Relaxed structures from a DFT study of a free-standing (011) film of 8 cation layers cut from monoclinic (P21/c) ZrO2; with 3 × (O replaced by NH) on each face per 38 Å² cell

They can include metastable forms, forms that only their symmetry keeps from distorting, and reference structures, such as a clean host or a free molecule. Many lattices were held, and may come from another functional. Learned potentials proposed many of the starting structures, and made any amorphous part.

A film (6 H, 6 N, 26 O and 16 Zr atoms), relaxed in r2SCAN+rVV10:
54
Lattice="5.1297 0 0 0.84 7.3948 0 0 0 29.3" pbc="T T F"
H 4.306 6.668 6.988
H 4.146 0.741 7.167
H 5.047 2.939 7.25
N 3.423 0.128 7.53
N 0.764 2.844 7.808
O 1.591 6.485 8.175
Zr 2.082 4.459 8.441
Zr 1.736 1.024 8.508
O 4.002 4.979 8.919
O 3.025 2.574 8.951
Zr 5.15 6.546 9.67
O 0.178 1.107 9.971
Zr 4.693 3.155 10.031
N 1.108 4.661 10.139
O 2.553 0.146 10.25
O 3.511 3.756 11.58
O 5.744 6.618 11.764
Zr 1.36 0.689 11.874
O 0.695 2.716 11.935
Zr 1.757 4.705 12.185
O 3.089 1.262 12.822
O 2.944 6.28 12.763
Zr 4.256 2.833 13.421
O 5.323 4.792 13.678
Zr 4.679 6.84 13.728
O 0.279 0.936 13.836
O 2.522 3.775 13.999
O 2.669 0.038 15.303
O 4.911 2.878 15.466
Zr 1.351 4.367 15.574
O 5.837 6.415 15.624
Zr 0.934 0.981 15.881
O 2.101 2.552 16.481
O 3.086 4.928 16.539
Zr 4.273 6.502 17.117
O 4.496 1.098 17.367
Zr 3.831 3.125 17.429
O 5.415 4.592 17.538
O 1.68 0.059 17.722
O 2.637 3.67 19.052
N 4.922 6.551 19.163
Zr 0.497 0.661 19.271
O 5.012 2.709 19.331
Zr 0.88 4.666 19.631
O 2.165 1.243 20.351
O 2.028 6.233 20.382
Zr 3.453 2.792 20.795
Zr 3.948 6.752 20.861
O 4.439 4.726 21.127
N 4.425 0.973 21.494
N 1.769 3.692 21.773
H 0.143 0.88 22.051
H 1.044 3.083 22.139
H 1.729 4.549 22.312

A film (6 H, 6 N, 26 O and 16 Zr atoms), relaxed in r2SCAN+rVV10:
54
Lattice="5.1297 0 0 0.84 7.3948 0 0 0 29.5" pbc="T T F"
H 4.128 6.814 7.02
H 4.038 0.877 7.259
H 1.104 6.657 7.259
N 3.328 0.241 7.61
O 0.738 2.866 8.209
N 1.53 6.484 8.169
Zr 2.08 4.42 8.617
Zr 1.719 1.092 8.722
O 3.104 2.576 9.052
O 3.951 5.012 9.168
Zr 5.124 6.57 9.826
O 0.139 1.116 10.164
Zr 4.694 3.193 10.185
N 1.122 4.714 10.299
O 2.508 0.178 10.398
O 3.489 3.754 11.745
O 5.714 6.628 11.936
Zr 1.321 0.705 12.05
O 0.684 2.742 12.097
Zr 1.742 4.722 12.354
O 2.925 6.295 12.919
O 3.062 1.274 12.988
Zr 4.231 2.848 13.581
O 5.302 4.803 13.846
Zr 4.655 6.851 13.891
O 0.255 0.95 13.998
O 2.504 3.795 14.169
O 2.64 0.042 15.468
O 4.886 2.885 15.633
Zr 1.324 4.375 15.743
O 5.811 6.425 15.79
Zr 0.909 0.988 16.048
O 2.076 2.558 16.646
O 3.059 4.935 16.71
Zr 4.246 6.509 17.282
O 4.47 1.105 17.534
Zr 3.805 3.131 17.596
O 5.39 4.598 17.704
O 1.654 0.067 17.888
O 2.61 3.676 19.218
N 4.895 6.556 19.329
Zr 0.47 0.666 19.437
O 4.985 2.714 19.498
Zr 0.854 4.672 19.798
O 2.138 1.248 20.516
O 2 6.239 20.549
Zr 3.426 2.797 20.962
Zr 3.921 6.757 21.027
O 4.413 4.732 21.294
N 4.397 0.978 21.662
N 1.742 3.697 21.94
H 0.115 0.884 22.219
H 1.017 3.088 22.306
H 1.702 4.553 22.48

A film (6 H, 6 N, 26 O and 16 Zr atoms), relaxed in r2SCAN+rVV10:
54
Lattice="5.1297 0 0 0.84 7.3948 0 0 0 29.5" pbc="T T F"
H 4.159 6.777 7.023
H 4.07 0.839 7.264
H 1.137 6.618 7.26
N 3.361 0.203 7.614
O 0.769 2.827 8.211
N 1.562 6.445 8.171
Zr 2.112 4.379 8.62
Zr 1.75 1.054 8.726
O 3.134 2.537 9.06
O 3.985 4.972 9.165
Zr 5.155 6.531 9.824
O 0.17 1.078 10.167
Zr 4.727 3.155 10.189
N 1.153 4.678 10.301
O 2.539 0.137 10.4
O 3.521 3.723 11.747
O 5.746 6.592 11.939
Zr 1.352 0.669 12.052
O 0.716 2.708 12.098
Zr 1.773 4.689 12.356
O 2.955 6.262 12.926
O 3.096 1.241 12.984
Zr 4.262 2.816 13.581
O 5.334 4.774 13.848
Zr 4.687 6.822 13.894
O 0.287 0.922 14
O 2.535 3.761 14.17
O 2.673 0.025 15.47
O 4.917 2.861 15.633
Zr 1.356 4.354 15.742
O 5.842 6.404 15.79
Zr 0.94 0.968 16.051
O 2.106 2.539 16.65
O 3.092 4.916 16.706
Zr 4.277 6.491 17.284
O 4.5 1.085 17.536
Zr 3.837 3.114 17.594
O 5.421 4.581 17.703
O 1.684 0.047 17.89
O 2.643 3.66 19.217
N 4.926 6.539 19.33
Zr 0.501 0.651 19.44
O 5.017 2.698 19.496
Zr 0.886 4.655 19.796
O 2.17 1.232 20.517
O 2.032 6.222 20.552
Zr 3.458 2.783 20.959
Zr 3.952 6.741 21.027
O 4.444 4.715 21.292
N 4.431 0.963 21.658
N 1.772 3.679 21.937
H 0.147 0.868 22.218
H 1.048 3.067 22.3
H 1.728 4.535 22.477
